Relaxed structures: amorphous Si64Al30Ti6 oxide

A learned potential made each cell by melting and quenching, and set its density. DFT then relaxed only the atoms.

A cell of the glass (Al8O52Si18Ti2), relaxed in r2SCAN:
80
Lattice="10.503 0 0 0 10.503 0 0 0 10.503" pbc="T T T"
Al 2.77 9.166 0.141
O 1.955 2.8 0.164
O 1.569 8.004 0.586
Si 8.106 8.712 0.649
Si 3.051 1.765 0.671
O 4.347 8.728 0.692
O 2.433 0.241 0.991
Si 5.265 7.448 0.963
O 6.856 7.779 1.022
O 7.808 4.256 1.251
O 9.482 8.156 1.321
O 7.798 10.177 1.257
Si 0.521 7.891 1.763
O 3.273 2.012 2.304
O 5.375 3.635 2.348
O 7.393 1.927 2.418
Si 6.975 3.493 2.43
O 4.905 6.719 2.362
O 0.734 6.496 2.617
Si 7.797 0.41 2.708
Al 2.58 0.342 2.779
O 0.904 9.188 2.767
O 9.321 0.344 3.253
Al 3.999 3.286 3.389
O 3.219 4.952 3.539
O 3.702 9.871 3.555
Si 4.302 6.198 3.74
O 1.155 0.886 3.772
O 7.355 4.057 3.94
Si 0.06 10.069 3.858
O 6.931 10.227 3.876
O 0.615 3.719 4.007
Ti 1.166 5.521 4.098
O 3.341 7.343 4.401
Si 1.147 2.34 4.662
O 2.762 2.494 4.731
O 5.492 5.768 4.769
O 8.042 7.944 4.782
Si 3.911 8.865 4.779
O 4.969 3.324 5.027
Si 6.263 4.371 5.095
Si 6.996 9.134 5.12
O 0.128 6.363 5.219
O 5.453 8.623 5.151
O 10.403 9.261 5.201
Al 9.564 7.743 5.615
O 0.455 1.829 5.995
O 3.069 9.403 6.045
Al 3.524 3.262 6.134
O 2.454 4.669 6.294
O 6.869 4.215 6.58
O 7.388 9.793 6.551
O 8.772 2.554 7.08
Si 10.111 1.709 7.389
O 9.16 7.816 7.364
O 3.59 2.374 7.559
O 2.048 6.977 7.615
Si 7.442 3.183 7.723
Si 2.546 5.446 7.731
Ti 2.94 8.581 7.669
Al 8.586 9.504 7.774
O 9.766 0.228 7.853
O 6.363 2.058 8.107
O 4.167 5.384 8.066
O 6.689 6.519 8.177
O 4.553 7.977 8.171
O 0.51 2.409 8.515
Al 4.775 1.987 8.657
Si 5.171 6.549 8.653
Al 8.234 7.051 8.699
O 1.674 4.729 8.898
O 2.538 9.665 8.998
O 7.818 3.902 9.115
O 8.187 8.766 9.476
Si 0.924 3.492 9.616
O 8.835 6.091 9.983
O 4.357 1.685 10.278
O 5.058 6.376 10.266
Si 8.627 4.549 10.368
O 10.121 3.899 10.475

A cell of the glass (Al8O52Si18Ti2), relaxed in r2SCAN:
80
Lattice="10.503 0 0 0 10.503 0 0 0 10.503" pbc="T T T"
O 6.991 7.24 0.017
O 8.897 5.402 0.121
O 3.625 7.05 0.058
Si 4.889 2.538 0.757
O 0.195 9.665 0.828
O 6.149 1.506 0.876
Si 8.096 6.517 0.98
O 3.563 1.766 1.199
O 9.165 7.762 1.207
Si 1.783 9.369 1.187
Si 7.645 1.142 1.325
O 0.671 4.939 1.295
O 5.146 3.779 1.733
Si 3.172 7.086 1.662
O 1.701 7.818 1.658
O 7.903 10.115 1.724
Al 9.338 9.289 2.13
O 3.13 5.641 2.283
O 7.623 6.04 2.391
O 2.254 10.311 2.407
O 4 8.217 2.519
Al 2.644 1.557 2.641
O 8.066 2.012 2.624
O 1.562 2.887 2.813
Si 0.682 4.224 2.793
Al 4.418 4.726 2.983
O 9.65 3.895 3.141
O 5.411 5.906 3.722
O 10.014 9.277 3.675
Si 8.443 3.069 3.802
Ti 3.823 9.504 3.816
Si 6.973 5.706 3.86
O 5.555 9.791 4.003
O 7.244 4.101 4.11
O 1.071 5.161 4.119
O 3.514 1.097 4.154
O 3.953 3.814 4.511
O 7.599 6.626 4.982
O 7.961 10.236 4.962
Al 4.472 2.216 5.145
O 8.854 2.419 5.246
Si 9.464 9.621 5.151
Si 6.401 10.417 5.26
O 5.992 1.477 5.383
O 3.377 8.731 5.413
Si 0.772 5.637 5.637
O 10.344 0.351 5.799
O 1.516 7.037 5.885
Al 3.563 4.597 6.069
O 9.462 8.407 6.165
O 9.825 5.611 6.265
Al 8.62 6.914 6.317
Si 9.596 1.627 6.444
O 3.937 6.224 6.406
Si 2.964 7.517 6.431
O 1.746 4.552 6.633
O 5.963 9.645 6.605
O 4.204 3.116 6.869
O 0.137 2.625 7.157
O 8.698 1.075 7.715
O 7.631 7.185 7.824
Si 1.094 3.626 7.93
O 2.79 7.988 8.004
O 4.077 0.87 8.12
Al 5.302 10.209 8.072
Si 3.885 2.432 8.381
O 2.339 2.861 8.588
Ti 7.009 8.232 9.034
O 4.991 8.697 9.01
O 6.787 10.332 9.023
Si 8.325 0.351 9.104
O 0.383 4.432 9.117
O 8.907 9.266 9.277
Si 3.469 8.233 9.463
O 4.757 2.943 9.642
O 0.384 6.903 9.825
Al 10.072 8.345 10.249
O 2.615 9.403 10.269
O 8.544 1.291 10.405
Si 0.018 5.408 10.374

A cell of the glass (Al8O52Si18Ti2), relaxed in r2SCAN:
80
Lattice="10.503 0 0 0 10.503 0 0 0 10.503" pbc="T T T"
O 6.021 5.589 0.098
O 3.739 0.867 0.303
Al 4.442 5.3 0.704
O 1.495 7.667 0.738
O 6.902 10.251 1.325
O 3.809 3.851 1.388
O 9.463 4.362 1.509
Si 3.199 0.769 1.84
O 2.523 9.829 1.921
O 6.623 7.78 2.063
Si 1.584 8.516 2.078
O 2.221 2.016 2.263
O 0.085 9.076 2.276
O 4.599 6.115 2.44
Si 6.923 9.257 2.638
Si 3.015 3.393 2.677
O 7.265 5.368 2.678
O 4.486 0.958 2.804
Si 8.66 4.599 2.883
Si 6.166 6.508 2.956
O 9.698 0.944 3.185
O 1.953 4.663 3.209
O 2.17 7.59 3.261
O 8.207 3.119 3.39
Al 3.093 6.182 3.495
O 8.314 9.296 3.452
Si 9.846 9.841 3.478
O 5.762 9.539 3.719
O 9.725 5.212 3.94
O 3.829 3.274 4.054
Si 4.693 0.151 4.211
Si 9.042 2.015 4.187
Al 0.579 4.285 4.461
O 6.087 6.821 4.51
O 3.262 10.175 4.687
O 0.202 9.65 4.81
O 10.216 2.782 5.044
O 8.063 1.284 5.222
O 3.628 5.853 5.171
O 5.465 0.894 5.457
Al 3.344 4.092 5.496
Al 1.77 9.938 5.526
O 1.605 4.01 5.88
Al 5.146 6.544 5.911
Si 6.848 1.079 6.234
O 1.416 1.036 6.342
O 4.182 3.155 6.721
O 2.098 8.791 6.749
O 5.642 5.174 6.844
Ti 0.665 2.411 6.934
O 5.283 8.08 6.88
O 7.362 10.251 7.122
O 6.716 2.428 7.233
Si 5.737 3.807 7.678
O 9.391 1.606 7.797
Si 3.542 2.611 8.148
Ti 6.389 8.698 8.057
O 3.924 1.039 8.227
O 1.954 2.839 8.249
Si 1.531 8.783 8.229
Al 9.101 10.374 8.164
O 0.11 9.572 8.297
O 7.13 4.285 8.635
O 6.958 7.114 8.641
O 1.391 7.243 8.714
Al 8.184 2.669 8.786
O 4.695 3.471 8.96
O 2.729 9.434 9.224
O 8.03 9.637 9.42
Si 3.88 0.008 9.46
O 9.53 3.486 9.512
Si 7.17 5.738 9.529
O 5.496 9.883 9.489
O 7.262 1.565 9.829
O 8.67 5.885 10.071
Si 1.761 6.542 10.123
O 3.282 6.08 10.22
Si 6.98 0.057 10.254
O 0.76 5.293 10.346
Si 9.765 4.738 10.473

A cell of the glass (Al10O53Si18Ti), relaxed in r2SCAN:
82
Lattice="10.5669 0 0 0 10.5669 0 0 0 10.5669" pbc="T T T"
Si 2.679 8.093 0.11
O 1.054 8.591 0.229
O 10.101 2.362 0.396
O 5.351 5.54 0.442
O 6.705 9.417 0.605
O 9.301 8.638 0.742
Si 6.735 0.489 0.813
O 8.261 0.785 1.147
O 2.359 3.269 1.094
O 7.487 6.942 1.253
Si 7.789 8.494 1.362
Si 6.315 5.855 1.645
O 3.293 7.954 1.62
Si 9.592 1.506 1.686
Al 0.159 9.14 1.754
O 0.032 0.274 2.07
O 5.9 0.803 2.173
O 7.162 4.622 2.241
Si 2.152 4.158 2.408
O 0.724 4.922 2.448
O 3.267 5.326 2.487
Si 3.803 6.846 2.737
O 5.424 6.682 2.774
O 9.176 2.523 2.884
O 8.054 8.998 2.901
O 0.475 7.912 3.067
Al 8.229 3.885 3.357
Al 0.075 6.178 3.389
Si 5.497 0.474 3.685
O 2.272 3.109 3.678
O 4.017 1.05 3.836
O 3.231 7.396 4.12
O 5.811 9.482 4.098
O 9.282 5.25 4.221
Si 7.287 8.803 4.319
Si 3.215 2.219 4.643
Al 1.675 7.893 4.592
O 6.409 1.289 4.818
O 7.548 7.331 4.811
O 7.241 4.073 4.874
O 0.818 6.342 5.058
O 4.273 3.294 5.296
Al 7.78 5.745 5.439
O 1.672 9.333 5.473
O 8.005 9.8 5.515
O 2.503 1.381 5.812
Al 10.414 5.05 5.765
Si 7.519 0.806 5.881
O 8.596 1.966 5.942
Ti 5.805 3.801 6.064
O 0.126 0.683 6.222
O 0.175 3.442 6.205
Si 1.629 0.105 6.338
O 6.32 5.634 6.515
Si 10.045 2.071 6.694
O 9.089 5.623 6.821
O 7.108 0.385 7.426
O 6.11 2.805 7.449
O 6.667 8.118 7.425
Al 7.871 9.311 7.536
Si 6.252 6.633 7.868
O 1.962 10.368 7.894
O 4.464 0.459 8.121
O 9.847 1.974 8.296
Al 5.89 1.336 8.429
O 4.816 6.4 8.422
O 9.238 9.234 8.515
Si 9.001 5.687 8.551
O 7.47 6.093 8.813
Si 3.154 0.118 8.966
O 10.09 6.708 9.095
O 9.242 4.254 9.224
O 1.192 3.45 9.301
Si 10.231 3 9.498
O 3.731 3.9 9.464
Al 10.097 8.321 9.692
Al 4.128 5.573 9.779
O 2.755 1.397 9.888
O 3.343 9.362 9.909
O 2.749 6.646 10.04
O 6.255 1.28 10.098
Si 2.562 3.006 10.068

A cell of the glass (Al8O52Si18Ti2), relaxed in r2SCAN:
80
Lattice="10.503 0 0 0 10.503 0 0 0 10.503" pbc="T T T"
O 2.393 0.163 0.411
O 10.332 0.969 0.416
O 8.775 3.193 0.917
O 9.824 6.578 1.032
O 4.035 3.387 1.256
Ti 9.727 4.81 1.519
O 6.337 9.297 1.472
Al 9.343 1.63 1.649
O 3.722 8.684 1.636
O 0.779 4.035 1.788
Si 2.9 10.08 1.818
Si 5.183 8.505 2.291
O 3.952 0.659 2.353
O 7.962 1.139 2.565
Al 4.204 2.325 2.621
O 5.586 6.966 2.552
O 1.638 9.825 2.797
O 0.049 1.683 3.06
O 8.951 4.682 3.141
O 5.748 2.546 3.346
Al 1.086 3.158 3.277
O 8.047 7.773 3.737
Al 0.488 0.085 3.762
Si 7.055 1.717 3.755
O 2.67 2.475 3.893
Al 6.595 6.832 3.917
O 5.077 9.082 3.856
O 0.842 4.282 4.527
Si 8.328 4.264 4.568
O 10.415 6.857 4.63
O 7.988 2.717 4.686
O 6.599 0.51 4.768
O 7.067 5.279 4.753
O 9.885 9.488 4.775
Si 9.181 7.91 4.865
Si 5.223 10.236 4.949
O 3.946 0.673 5.155
O 1.248 0.66 5.337
Si 2.653 1.595 5.336
Si 0.215 5.449 5.394
O 5.849 7.085 5.57
O 9.226 4.819 5.84
O 3.214 7.509 6.201
O 8.447 7.477 6.263
Al 7.286 6.153 6.392
O 5.207 9.412 6.444
Al 0.036 10.165 6.378
Si 4.767 7.813 6.515
O 1.172 5.728 6.647
O 2.688 2.396 6.732
O 0.566 8.704 7.059
Si 2.478 6.438 7.246
O 9.445 0.531 7.337
O 3.639 5.324 7.522
O 6.609 0.916 7.74
O 6.463 5.277 7.655
O 5.059 7.346 8.034
O 3.721 0.442 8.099
Al 5.307 10.351 8.115
Si 2.955 1.822 8.281
Si 5.036 5.718 8.302
Ti 8.185 1.026 8.509
O 1.989 7.216 8.588
Si 0.636 8.142 8.559
O 1.486 1.47 8.906
O 8.421 2.826 8.863
O 9.877 7.174 8.96
O 3.858 2.853 9.166
O 0.637 9.415 9.539
O 5.682 9.378 9.454
O 4.805 5.216 9.819
Si 1.049 0.392 10.07
Si 7.851 3.642 10.101
O 8.325 5.229 10.123
O 7.937 10.495 10.056
Si 8.916 6.803 10.198
Si 4.696 3.656 10.326
O 7.706 7.837 10.305
O 6.306 3.273 10.372
Si 6.917 9.276 10.451

A cell of the glass (Al8O52Si18Ti2), relaxed in r2SCAN:
80
Lattice="10.503 0 0 0 10.503 0 0 0 10.503" pbc="T T T"
O 9.919 0.044 0.21
Ti 3.121 5.74 0.419
Al 5.625 1.897 0.533
Si 2.76 8.79 0.453
Si 8.38 6.771 0.643
O 4.246 9.178 0.812
Si 8.613 9.785 0.787
Si 0.767 0.616 0.868
O 2.333 7.349 0.997
O 1.726 9.853 1.043
O 1.033 4.748 1.118
O 8.835 8.222 1.243
O 5.823 0.498 1.591
O 5.331 3.089 1.736
O 7.877 5.759 1.801
O 8.297 0.041 2.218
O 0.468 1.248 2.304
O 2.546 2.962 2.428
Al 4.592 9.778 2.385
Si 1.781 4.36 2.52
O 2.95 5.564 2.617
Si 6.883 0.455 2.83
O 3.522 0.472 3.011
Si 5.708 3.064 3.294
O 4.294 7.954 3.252
Si 7.523 5.537 3.39
Si 3.118 1.907 3.571
O 6.827 1.866 3.594
O 6.102 9.697 3.571
O 6.294 4.512 3.663
Si 3.076 6.904 3.669
O 0.796 4.476 3.751
Si 0.413 1.173 3.924
O 1.687 7.677 3.89
O 7.095 6.964 3.959
O 8.784 4.822 4.121
O 4.399 2.689 4.207
O 9.808 2.306 4.304
Al 5.848 8.078 4.268
O 0.124 10.173 4.394
O 1.84 1.685 4.552
Si 10.018 3.896 4.575
Al 0.353 8.506 4.562
O 3.558 6.168 5.043
O 9.708 7.699 5.496
O 5.223 8.023 5.86
O 10.375 4.048 6.138
Si 4.297 6.795 6.358
Si 9.383 7.553 7.08
O 3.126 7.663 7.212
O 4.971 5.814 7.391
O 8.944 6.003 7.447
Ti 9.425 4.287 7.641
O 8.223 8.51 7.622
O 4.296 0.058 7.686
O 5.519 2.466 7.747
O 8.084 3.097 7.685
O 0.281 7.869 7.826
Al 4.115 8.924 8.143
Si 4.292 1.556 8.19
O 2.828 2.3 8.167
Al 1.795 7.47 8.4
Si 6.758 3.127 8.643
O 5.556 8.118 8.627
Al 5.798 6.187 8.949
Al 7.201 8.576 9.003
O 6.535 4.624 9.115
O 10.493 4.067 9.154
O 2.681 8.759 9.301
O 1.701 6.028 9.439
Si 2.723 2.493 9.794
O 6.892 2.17 9.93
O 7.306 7.013 9.945
O 4.188 1.589 9.956
Si 0.431 5.222 10.165
O 7.494 9.806 10.163
O 3.078 3.94 10.328
O 4.571 6.267 10.262
O 1.472 1.726 10.423
O 9.727 6.202 10.467
